Relaxed crystal structures

InAlO2 (R-3m), relaxed in PBEsol:
{"group": "R-3m", "cell": {"a": 2.9, "c": 19.316}, "sites": [["In", "3a", 0, 0, 0], ["Al", "3b", 0, 0, 0.5], ["O", "6c", 0, 0, 0.1168]]}
